Relaxed structures from a DFT study of an O vacancy near the interface of amorphous HfO2 on amorphous InGa3Zn2O8

They can include metastable forms and reference structures, such as a clean host or a free molecule. Learned potentials proposed many of the starting structures, and made any amorphous part.

A periodic cell (Ga30Hf40In10O159Zn20), relaxed in r2SCAN:
259
Lattice="11 0 0 0 11 0 0 0 25.96" pbc="T T T"
O 6.291 8.411 0.011
Ga 0.875 4.839 0.213
O 0.636 1.341 0.377
Ga 1.828 9.328 0.555
O 4.485 5.734 0.722
O 4.265 10.968 0.659
O 0.559 8.015 0.81
O 3.468 8.433 0.908
Zn 4.737 1.86 1.013
O 10.285 5.816 0.969
In 9.752 2.448 1.118
O 7.694 10.025 1.279
O 7.24 5.754 1.502
Zn 7.273 0.881 1.701
O 1.831 5.483 1.707
Zn 7.076 7.819 1.698
In 9.76 9.819 1.823
O 1.036 10.347 1.926
Zn 5.719 4.588 1.992
Ga 1.398 1.276 2.132
O 6.213 2.604 2.132
Ga 4.522 9.739 2.08
O 3.148 2.003 2.203
Ga 0.508 6.755 2.283
O 8.996 7.785 2.275
O 0.594 3.027 2.392
O 9.354 0.857 2.471
Ga 8.877 5.572 2.474
In 3.468 6.754 2.452
O 8.916 3.696 2.607
Zn 2.647 3.822 2.722
O 5.263 8.035 2.839
O 5.763 0.036 2.985
O 1.706 7.838 3.164
O 4.267 4.889 3.362
O 3.352 10.12 3.47
Zn 7.52 2.855 3.623
O 10.552 5.806 3.575
Zn 4.046 0.963 3.721
Ga 1.504 9.646 3.722
Ga 0.158 4.075 3.89
O 10.29 9.616 3.97
O 1.173 0.728 4.06
O 8.077 6.056 4.191
In 9.045 7.917 4.45
In 10.082 0.786 4.5
Ga 6.746 10.633 4.466
O 1.9 4.292 4.562
Ga 5.459 7.857 4.699
O 7.101 8.872 4.711
O 8.018 0.961 4.931
O 3.486 6.899 4.863
O 10.267 2.95 5.042
O 6.6 3.537 5.114
Ga 3.487 5.049 5.152
O 3.671 1.956 5.266
Ga 7.209 5.181 5.523
O 1.619 9.315 5.589
O 5.889 6.42 5.729
O 5.865 0.237 5.971
In 1.895 1.22 6.019
Ga 2.764 8.023 6.115
Zn 5.053 2.88 6.174
O 4.578 8.685 6.339
O 9.731 7.874 6.421
O 10.807 0.311 6.544
Zn -0.001 9.302 6.661
Ga 7.454 1.101 6.761
Ga 10.451 3.386 6.81
O 4.072 4.516 6.837
Ga 4.742 10.371 7.111
O 7.954 5.18 7.239
O 1.053 2.624 7.327
O 10.543 5.134 7.298
O 3.033 0.009 7.398
Zn 5.659 7.238 7.414
O 6.311 2.313 7.575
O 9.09 2.303 7.567
Ga 9.123 6.608 7.609
O 2.042 7.43 7.702
O 8.315 10.748 7.779
Ga 9.934 0.616 8.207
O 7.409 7.639 8.234
Zn 0.937 5.882 8.268
O 0.386 9.827 8.649
O 5.778 10.396 8.615
In 7.696 3.603 8.661
Ga 4.216 4.665 8.768
O 4.55 6.654 8.884
Ga 7.448 9.417 8.854
Ga 2.194 10.336 8.902
Zn 1.777 2.659 9.027
Zn 5.471 1.53 9.18
O 3.775 2.871 9.152
O 10.205 6.908 9.197
Ga 2.853 7.392 9.444
O 6.023 4.625 9.573
O 2.369 5.471 9.596
O 3.463 9.177 9.575
O 1.954 0.775 9.979
O 9.918 1.008 10.041
Ga 10.719 8.7 10.009
O 7.184 2.049 10.084
O 8.947 9.336 10.128
In 6.337 6.645 10.184
O 8.871 4.165 10.432
O 6.431 8.836 10.487
O 1.337 7.852 10.595
Ga 9.564 5.876 10.666
Ga 4.868 9.89 10.673
O 4.843 0.713 10.785
O 1.142 3.149 10.768
Ga 8.314 0.933 11.013
Zn 0.495 0.461 11.155
In 3.319 2.009 11.211
O 8.16 6.863 11.186
Ga 1.849 4.823 11.407
Zn 7.224 3.477 11.54
O 3.544 4.041 11.688
O 10.982 5.335 11.684
Ga 7.96 8.808 11.689
O 5.089 6.701 11.861
O 0.085 9.623 11.858
In 10.276 3.152 12.018
O 7.706 10.685 12.219
O 4.518 9.384 12.392
O 8.354 2.111 12.501
Ga 4.739 5.081 12.519
Ga 1.141 8.065 12.491
O 10.989 1.305 12.837
O 2.11 6.346 12.815
O 2.824 0.966 12.941
O 6.234 4.128 12.968
Zn 5.694 8.072 13.194
O 1.287 3.742 13.346
O 10.591 7.432 13.401
O 7.597 8.251 13.382
Zn 10.366 10.42 13.473
Zn 3.47 10.243 13.642
O 9.707 4.215 13.802
Hf 0.247 5.544 13.865
Hf 7.419 0.82 14.089
Hf 1.573 1.967 14.113
O 2.113 8.643 14.057
O 4.292 5.263 14.363
Zn 8.925 7.48 14.54
O 5.733 2.034 14.705
Hf 3.177 6.946 14.705
O 8.918 10.689 14.749
Hf 5.72 4.027 15.038
O 4.915 7.966 14.97
O 0.508 10.784 15.066
O 8.479 2.152 15.342
O 6.123 10.632 15.28
O 1.653 5.699 15.362
O 3.046 2.479 15.508
O 3.299 10.608 15.536
O 7.306 5.086 15.577
O 10.061 5.981 15.606
O 0.429 2.171 15.789
Hf 9.113 4.12 15.792
Hf 9.937 0.859 16.125
Hf 4.606 1.012 16.123
O 7.942 7.91 16.158
Hf 1.571 9.475 16.153
Hf 6.156 8.881 16.433
O 2.698 7.689 16.602
O 10.987 8.134 16.709
O 5.401 3.932 17.02
O 10.942 4.131 17.04
Hf 0.675 6.227 17.076
Hf 1.826 3.004 17.169
O 5.458 7.197 17.547
O 10.093 10.406 17.534
O 5.949 1.213 17.632
O 8.421 4.286 17.702
Hf 9.125 8.512 17.746
Hf 6.83 5.646 17.792
O 9.504 1.847 17.914
O 3.487 1.88 17.903
O 4.931 9.723 17.942
O 7.476 9.707 17.919
O 2.134 10.119 17.898
O 2.17 4.845 18.015
Hf 3.672 8.094 18.439
O 1.027 1.817 18.6
O 8.221 6.86 18.672
Hf 5.279 2.856 18.811
Hf 10.032 3.664 18.89
O 10.734 5.777 18.893
O 1.639 7.528 18.981
Hf 6.392 10.94 19.236
Hf 10.045 0.438 19.285
Hf 2.662 0.51 19.329
O 6.022 4.809 19.394
O 10.118 8.446 19.551
O 3.82 6.483 19.692
O 6.912 2.122 19.824
Hf 1.767 5.641 19.925
O 4.623 0.932 20.005
O 3.237 9.429 20.101
O 8.341 10.81 20.145
O 8.811 4.527 20.235
O 0.758 10.803 20.187
O 0.7 3.925 20.322
O 4.173 3.441 20.432
Hf 9.446 6.504 20.426
O 9.802 2.106 20.535
Hf 0.955 8.782 20.517
O 6.132 9.735 20.956
O 2.357 1.613 21.143
Hf 4.74 5.321 21.169
Hf 7.656 3.227 21.33
O 0.406 6.802 21.262
O 8.035 7.664 21.322
Hf 0.556 2.317 21.527
O 2.647 5.582 21.748
Hf 8.097 9.599 21.818
Hf 4.36 9.033 21.875
O 10.263 9.476 21.929
Hf 4.208 2.001 21.999
O 6.645 4.876 21.955
O 5.295 7.166 22.033
O 2.271 8.449 22.163
O 9.164 5.689 22.411
O 6.232 2.114 22.507
O 4.215 10.953 22.527
O 4.248 3.959 22.899
Hf 7.233 6.626 22.97
O 8.606 2.917 23.145
O 0.446 3.503 23.119
Hf 1.633 6.767 23.078
O 0.405 0.947 23.229
O 7.249 8.646 23.529
O 8.662 10.744 23.496
Hf 10.655 10.148 23.741
Hf 9.689 4.486 23.892
O 3.137 1.698 24.016
O 0.284 8.187 23.955
O 4.298 8.915 24.02
Hf 7.035 2.21 24.44
O 3.118 6.366 24.389
O 0.349 5.804 24.543
O 5.826 5.923 24.472
Hf 3.894 10.844 24.56
O 6.067 0.322 24.698
Hf 1.248 2.19 24.658
O 8.558 6.396 24.706
Hf 4.133 4.491 24.779
O 1.905 10.259 24.944
Hf 7.487 9.955 25.15
Hf 4.687 7.415 25.345
O 5.354 2.974 25.425
Hf 10.18 7.36 25.419
O 10.64 3.516 25.531
O 2.316 3.824 25.462
O 9.597 9.402 25.516
Zn 7.455 4.89 25.664
O 8.211 1.404 25.882

A periodic cell (Ga30Hf40In10O159Zn20, charge +1, net moment 1 μB), relaxed in r2SCAN:
259
Lattice="11 0 0 0 11 0 0 0 25.96" pbc="T T T"
O 6.438 8.07 0.019
Ga 0.88 4.807 0.226
O 0.662 1.361 0.371
Ga 1.808 9.3 0.564
O 4.286 10.979 0.619
O 4.566 5.681 0.68
O 0.605 7.925 0.696
O 3.492 8.443 0.858
Zn 4.779 1.864 1.023
O 10.298 5.801 0.976
In 9.795 2.477 1.167
O 7.629 10.009 1.236
Zn 7.296 0.907 1.696
O 1.877 5.484 1.677
O 7.194 5.83 1.794
In 9.744 9.828 1.854
O 0.991 10.331 1.888
Zn 7.071 8.01 1.965
Ga 1.417 1.278 2.138
Ga 4.493 9.797 2.096
O 3.163 2.02 2.17
O 6.201 2.609 2.16
Zn 5.746 4.535 2.152
Ga 0.532 6.743 2.253
O 9.032 7.819 2.311
O 0.602 3.052 2.374
O 9.321 0.846 2.464
In 3.483 6.76 2.483
O 8.891 3.707 2.612
Ga 8.909 5.576 2.594
Zn 2.677 3.827 2.731
O 5.218 8.095 2.853
O 5.754 0.059 2.97
O 1.715 7.883 3.075
O 4.259 4.924 3.381
O 3.299 10.187 3.431
O 10.615 5.805 3.571
Zn 4.053 1.006 3.733
Zn 7.56 2.811 3.684
Ga 1.467 9.666 3.73
Ga 0.198 4.075 3.918
O 1.167 0.757 4.032
O 10.323 9.646 3.983
O 8.201 6.072 4.319
In 10.085 0.804 4.529
In 9.095 7.96 4.52
Ga 6.747 10.67 4.46
O 1.932 4.279 4.561
O 7.114 8.892 4.601
Ga 5.441 7.909 4.729
O 8.008 1.018 4.92
O 3.452 6.92 4.863
O 10.263 2.971 5.044
O 6.558 3.599 5.072
Ga 3.49 5.073 5.188
O 3.677 1.985 5.27
Ga 7.208 5.204 5.561
O 1.616 9.318 5.581
O 5.884 6.452 5.713
O 5.881 0.234 5.978
In 1.899 1.254 6.031
Ga 2.758 8.039 6.141
Zn 5.057 2.911 6.187
O 4.576 8.707 6.339
O 9.744 7.927 6.483
O 10.83 0.345 6.555
Zn 0.033 9.335 6.713
Ga 7.461 1.115 6.78
Ga 10.448 3.414 6.823
O 4.084 4.545 6.86
Ga 4.742 10.393 7.126
O 1.07 2.685 7.323
O 7.925 5.206 7.282
O 10.531 5.172 7.286
O 3.03 0.024 7.402
Zn 5.659 7.236 7.423
O 6.315 2.335 7.572
O 9.096 2.323 7.579
Ga 9.121 6.626 7.63
O 2.034 7.457 7.724
O 8.332 10.764 7.781
Ga 9.945 0.641 8.23
O 7.404 7.661 8.24
Zn 0.93 5.898 8.277
O 5.788 10.427 8.621
In 7.695 3.617 8.68
O 0.387 9.863 8.676
Ga 4.212 4.674 8.798
O 4.551 6.66 8.894
Ga 7.451 9.438 8.859
Ga 2.203 10.357 8.918
Zn 1.768 2.666 9.036
Zn 5.472 1.535 9.18
O 3.775 2.873 9.158
O 10.207 6.922 9.219
Ga 2.857 7.408 9.46
O 6.017 4.625 9.628
O 2.366 5.484 9.606
O 3.475 9.193 9.577
O 1.962 0.79 10.004
Ga 10.716 8.713 10.017
O 9.922 1.04 10.07
O 7.186 2.051 10.083
O 8.945 9.361 10.138
In 6.341 6.661 10.185
O 8.873 4.173 10.456
O 6.428 8.851 10.495
O 1.343 7.876 10.607
Ga 9.561 5.889 10.678
Ga 4.869 9.904 10.684
O 4.867 0.725 10.808
O 1.129 3.159 10.779
Ga 8.305 0.933 11.016
Zn 0.497 0.476 11.176
In 3.338 2.017 11.209
O 8.159 6.878 11.203
Ga 1.844 4.832 11.402
Zn 7.205 3.482 11.53
O 3.538 4.05 11.691
O 10.983 5.352 11.694
Ga 7.955 8.817 11.691
O 5.082 6.717 11.861
O 0.082 9.639 11.871
In 10.262 3.149 11.997
O 7.705 10.692 12.232
O 4.495 9.389 12.397
O 8.338 2.114 12.512
Ga 4.745 5.09 12.497
Ga 1.139 8.086 12.495
O 2.106 6.368 12.823
O 10.997 1.322 12.875
O 2.844 0.998 12.961
O 6.237 4.141 12.975
Zn 5.681 8.085 13.184
O 1.305 3.775 13.352
O 10.591 7.449 13.417
O 7.577 8.272 13.388
Zn 10.34 10.423 13.472
Zn 3.456 10.259 13.641
O 9.715 4.207 13.802
Hf 0.241 5.553 13.854
Hf 7.423 0.83 14.073
Hf 1.592 2.011 14.101
O 2.111 8.655 14.073
O 4.282 5.264 14.348
Zn 8.926 7.506 14.51
O 5.74 2.034 14.685
Hf 3.172 6.938 14.684
O 8.891 10.683 14.764
Hf 5.697 4.024 15.014
O 4.907 7.966 14.97
O 0.445 10.709 15.089
O 8.502 2.153 15.349
O 6.1 10.632 15.278
O 1.653 5.694 15.353
O 3.077 2.521 15.513
O 3.273 10.631 15.545
O 7.284 5.085 15.585
O 10.06 5.977 15.614
O 0.492 2.09 15.821
Hf 9.094 4.129 15.769
Hf 9.935 0.838 16.124
Hf 4.608 1.016 16.095
O 7.94 7.906 16.136
Hf 1.572 9.457 16.133
Hf 6.156 8.875 16.4
O 2.698 7.665 16.598
O 10.989 8.12 16.716
O 5.402 3.912 17.01
O 10.938 4.094 17.02
Hf 0.674 6.211 17.049
Hf 1.835 2.978 17.172
O 5.462 7.183 17.536
O 5.946 1.192 17.62
O 10.072 10.391 17.551
O 8.422 4.265 17.703
Hf 9.126 8.496 17.712
Hf 6.828 5.629 17.76
O 3.482 1.843 17.897
O 9.51 1.82 17.94
O 7.473 9.687 17.907
O 2.111 10.083 17.914
O 2.168 4.819 18.009
O 4.931 9.7 17.952
Hf 3.683 8.061 18.409
O 8.247 6.836 18.631
O 1.029 1.818 18.667
Hf 5.284 2.842 18.78
Hf 10.027 3.644 18.866
O 10.752 5.747 18.884
O 1.649 7.503 18.972
Hf 6.376 10.905 19.201
Hf 10.023 0.403 19.293
Hf 2.666 0.476 19.305
O 6.004 4.801 19.365
O 10.134 8.441 19.541
O 3.817 6.452 19.676
O 6.923 2.122 19.787
Hf 1.77 5.61 19.904
O 4.632 0.897 19.997
O 3.236 9.393 20.098
O 8.315 10.78 20.148
O 8.823 4.507 20.245
O 0.745 10.8 20.219
O 0.692 3.899 20.334
O 4.161 3.405 20.401
Hf 9.469 6.51 20.369
Hf 0.985 8.763 20.476
O 9.749 2.076 20.592
O 6.126 9.709 20.97
O 2.391 1.543 21.147
Hf 4.745 5.279 21.117
O 0.435 6.808 21.244
O 7.998 7.639 21.238
Hf 7.699 3.154 21.298
Hf 0.589 2.238 21.451
O 2.658 5.558 21.737
Hf 4.37 9.002 21.846
Hf 8.082 9.559 21.798
O 6.657 4.796 21.894
O 10.204 9.486 21.932
Hf 4.233 1.952 21.951
O 5.328 7.119 21.994
O 2.282 8.454 22.177
O 6.268 1.987 22.422
O 9.227 5.754 22.367
O 4.197 10.91 22.53
Hf 7.253 6.524 22.848
O 4.276 3.898 22.873
O 0.505 3.464 23.044
Hf 1.656 6.764 23.04
O 0.374 0.926 23.229
O 8.477 3.057 23.316
O 7.381 8.475 23.539
O 8.582 10.74 23.544
Hf 9.86 4.466 23.749
Hf 10.613 10.122 23.736
O 0.23 8.151 23.909
O 3.155 1.669 24.041
O 4.37 8.876 24.013
Hf 6.981 1.939 24.374
O 5.834 5.873 24.397
O 3.158 6.317 24.356
O 0.4 5.784 24.519
Hf 1.261 2.163 24.642
Hf 3.838 10.79 24.554
O 6.09 0.145 24.668
O 8.594 6.024 24.726
Hf 4.166 4.419 24.751
O 1.886 10.204 24.922
Hf 7.471 9.74 25.143
O 5.5 2.94 25.337
Hf 4.602 7.388 25.347
O 2.32 3.808 25.426
Hf 10.179 7.293 25.393
O 10.595 3.526 25.486
O 9.552 9.311 25.504
Zn 7.07 5.918 25.905
O 8.175 1.654 25.952

A periodic cell (Ga30Hf40In10O159Zn20, charge +1, net moment 1 μB), relaxed in r2SCAN:
259
Lattice="11 0 0 0 11 0 0 0 25.96" pbc="T T T"
Ga 0.96 4.884 0.139
O 6.335 8.311 0.108
O 0.763 1.406 0.392
Ga 1.786 9.282 0.539
O 4.556 5.673 0.664
O 0.543 7.927 0.682
O 4.231 10.865 0.669
O 3.422 8.367 0.898
O 10.268 5.797 0.955
In 9.951 2.557 1.161
O 7.691 10.265 1.196
Zn 4.848 1.489 1.512
Zn 7.515 1.128 1.554
O 7.208 5.662 1.575
O 1.834 5.458 1.679
Zn 6.991 7.676 1.845
In 9.704 9.83 1.83
O 0.98 10.294 1.889
O 6.276 2.6 2.08
Zn 5.682 4.522 2.126
Ga 4.452 9.655 2.123
Ga 1.407 1.207 2.186
Ga 0.468 6.706 2.23
O 8.913 7.826 2.237
O 3.144 1.908 2.337
O 9.456 0.895 2.433
O 0.652 3.019 2.465
Ga 8.874 5.522 2.512
In 3.417 6.712 2.483
O 8.919 3.666 2.625
Zn 2.64 3.747 2.793
O 5.218 7.977 2.841
O 5.596 0.021 2.995
O 1.629 7.805 3.104
O 4.22 4.875 3.376
O 3.256 9.986 3.496
O 10.527 5.792 3.566
Zn 7.586 2.789 3.708
Ga 1.385 9.575 3.743
O 10.262 9.602 3.949
Zn 3.872 0.766 3.957
Ga 0.163 4.086 3.956
O 1.158 0.666 4.075
O 8.039 6.068 4.173
Ga 6.698 10.664 4.408
In 10.066 0.779 4.515
In 9.004 7.927 4.459
O 1.891 4.322 4.601
O 7.054 8.894 4.629
Ga 5.409 7.878 4.728
O 7.976 0.996 4.877
O 3.445 6.914 4.854
O 6.503 3.572 5.035
O 10.241 2.948 5.063
Ga 3.47 5.074 5.205
O 3.589 1.942 5.357
Ga 7.167 5.181 5.513
O 1.541 9.257 5.6
O 5.858 6.43 5.728
O 5.841 0.224 5.951
In 1.813 1.184 6.101
Ga 2.733 8.021 6.145
Zn 5.015 2.882 6.187
O 4.55 8.681 6.348
O 9.677 7.878 6.426
O 10.772 0.296 6.549
Zn 10.961 9.277 6.723
Ga 7.426 1.081 6.758
Ga 10.408 3.394 6.84
O 4.068 4.527 6.867
Ga 4.727 10.368 7.123
O 7.925 5.165 7.217
O 10.521 5.15 7.292
O 0.991 2.617 7.379
Zn 5.638 7.22 7.432
O 3.001 10.955 7.411
O 6.29 2.31 7.557
O 9.05 2.293 7.564
Ga 9.098 6.595 7.612
O 2.033 7.42 7.733
O 8.303 10.735 7.767
Ga 9.907 0.625 8.223
Zn 0.917 5.876 8.288
O 7.388 7.623 8.253
O 5.774 10.403 8.613
In 7.671 3.603 8.656
O 0.373 9.829 8.669
Ga 4.202 4.657 8.807
O 4.544 6.638 8.909
Ga 7.437 9.411 8.858
Ga 2.187 10.313 8.94
Zn 1.766 2.651 9.055
Zn 5.46 1.513 9.176
O 3.767 2.855 9.162
O 10.193 6.908 9.201
Ga 2.849 7.379 9.471
O 6.018 4.612 9.623
O 2.357 5.458 9.617
O 3.466 9.162 9.605
O 1.959 0.762 10.008
Ga 10.704 8.693 10.018
O 9.903 1.025 10.057
O 7.17 2.044 10.075
O 8.938 9.345 10.133
In 6.341 6.648 10.195
O 8.867 4.166 10.432
O 6.428 8.844 10.5
O 1.325 7.854 10.609
Ga 9.559 5.879 10.671
Ga 4.862 9.885 10.695
O 4.861 0.706 10.807
O 1.132 3.135 10.797
Ga 8.293 0.936 11.016
Zn 0.478 0.473 11.163
In 3.333 1.997 11.218
O 8.161 6.869 11.21
Ga 1.846 4.807 11.42
Zn 7.193 3.489 11.506
O 3.551 4.035 11.693
O 10.979 5.337 11.694
Ga 7.96 8.815 11.695
O 5.078 6.713 11.868
O 0.082 9.635 11.875
In 10.249 3.157 12.001
O 7.716 10.691 12.238
O 4.508 9.38 12.412
O 8.326 2.126 12.504
Ga 4.741 5.087 12.51
Ga 1.143 8.083 12.495
O 2.118 6.364 12.826
O 10.981 1.326 12.858
O 2.837 0.981 12.968
O 6.263 4.171 12.967
Zn 5.697 8.074 13.191
O 1.317 3.772 13.349
O 10.6 7.439 13.414
O 7.593 8.269 13.394
Zn 10.36 10.428 13.479
Zn 3.462 10.253 13.646
O 9.732 4.21 13.819
Hf 0.262 5.553 13.861
Hf 7.435 0.839 14.078
Hf 1.569 1.994 14.098
O 2.112 8.657 14.075
O 4.312 5.27 14.366
Zn 8.939 7.49 14.514
O 5.753 2.061 14.684
Hf 3.191 6.949 14.688
O 8.92 10.701 14.765
Hf 5.763 4.054 15.009
O 4.93 7.973 14.98
O 0.506 10.785 15.079
O 6.12 10.649 15.265
O 8.496 2.17 15.356
O 1.68 5.701 15.361
O 3.058 2.494 15.503
O 7.347 5.106 15.597
O 10.093 5.988 15.621
O 3.311 10.614 15.554
O 0.451 2.177 15.802
Hf 9.149 4.127 15.797
Hf 9.951 0.871 16.123
Hf 4.616 1.034 16.081
O 7.971 7.932 16.139
Hf 1.59 9.488 16.142
Hf 6.185 8.897 16.396
O 2.721 7.691 16.599
O 0.014 8.147 16.708
O 5.437 3.963 17.008
O 10.977 4.14 17.051
Hf 0.71 6.242 17.057
Hf 1.855 3.017 17.157
O 5.507 7.205 17.539
O 10.121 10.423 17.54
O 5.956 1.214 17.598
O 8.467 4.297 17.727
Hf 9.157 8.536 17.708
Hf 6.879 5.655 17.768
O 3.51 1.884 17.886
O 9.544 1.855 17.932
O 7.509 9.733 17.89
O 2.127 10.119 17.922
O 2.208 4.849 18.008
O 4.966 9.716 17.954
Hf 3.727 8.077 18.405
O 1.068 1.852 18.645
O 8.29 6.881 18.638
Hf 5.309 2.873 18.76
Hf 10.081 3.681 18.891
O 10.799 5.792 18.904
O 1.696 7.535 18.969
Hf 6.408 10.946 19.192
Hf 10.049 0.431 19.29
Hf 2.693 0.524 19.297
O 6.093 4.804 19.39
O 10.183 8.503 19.539
O 6.959 2.136 19.736
O 3.864 6.458 19.651
Hf 1.811 5.639 19.908
O 4.659 0.936 19.986
O 3.266 9.417 20.095
O 8.341 10.813 20.142
O 0.775 10.851 20.228
O 0.745 3.924 20.34
O 8.893 4.574 20.273
O 4.199 3.45 20.382
Hf 9.511 6.59 20.383
Hf 1.047 8.81 20.458
O 9.799 2.117 20.553
O 6.144 9.777 20.981
O 2.43 1.581 21.15
Hf 4.785 5.324 21.123
Hf 7.7 3.231 21.228
O 0.485 6.876 21.241
O 8.022 7.714 21.241
Hf 0.623 2.255 21.461
O 2.699 5.641 21.738
Hf 8.084 9.63 21.82
Hf 4.28 1.992 21.94
O 6.695 4.859 21.924
Hf 4.395 9.052 21.856
O 5.362 7.184 21.965
O 10.184 9.576 21.957
O 2.3 8.539 22.195
O 6.315 2.041 22.375
O 9.296 5.874 22.388
O 4.228 10.96 22.546
O 4.293 3.939 22.835
Hf 7.29 6.594 22.87
O 0.606 3.503 23.032
Hf 1.686 6.844 23.044
O 8.611 3.07 23.152
O 0.414 0.965 23.254
O 7.468 8.518 23.592
O 8.54 10.866 23.57
Hf 9.926 4.5 23.691
Hf 10.597 10.175 23.762
O 0.204 8.202 23.919
O 4.414 8.919 24.027
O 3.268 1.741 24.092
Hf 7.16 1.997 24.276
O 3.187 6.346 24.344
O 5.853 6.04 24.38
O 0.421 5.851 24.501
Hf 1.34 2.2 24.649
Hf 3.882 10.833 24.578
Hf 4.216 4.488 24.706
O 8.589 5.896 24.736
O 6.083 0.316 24.754
O 1.915 10.232 24.926
O 6.01 3.434 25.119
Hf 7.427 9.835 25.192
O 10.709 3.57 25.442
O 2.399 3.853 25.408
Hf 10.109 7.306 25.373
Hf 4.664 7.418 25.371
O 9.517 9.335 25.501
Zn 7.053 5.111 25.704
O 8.372 1.861 25.857
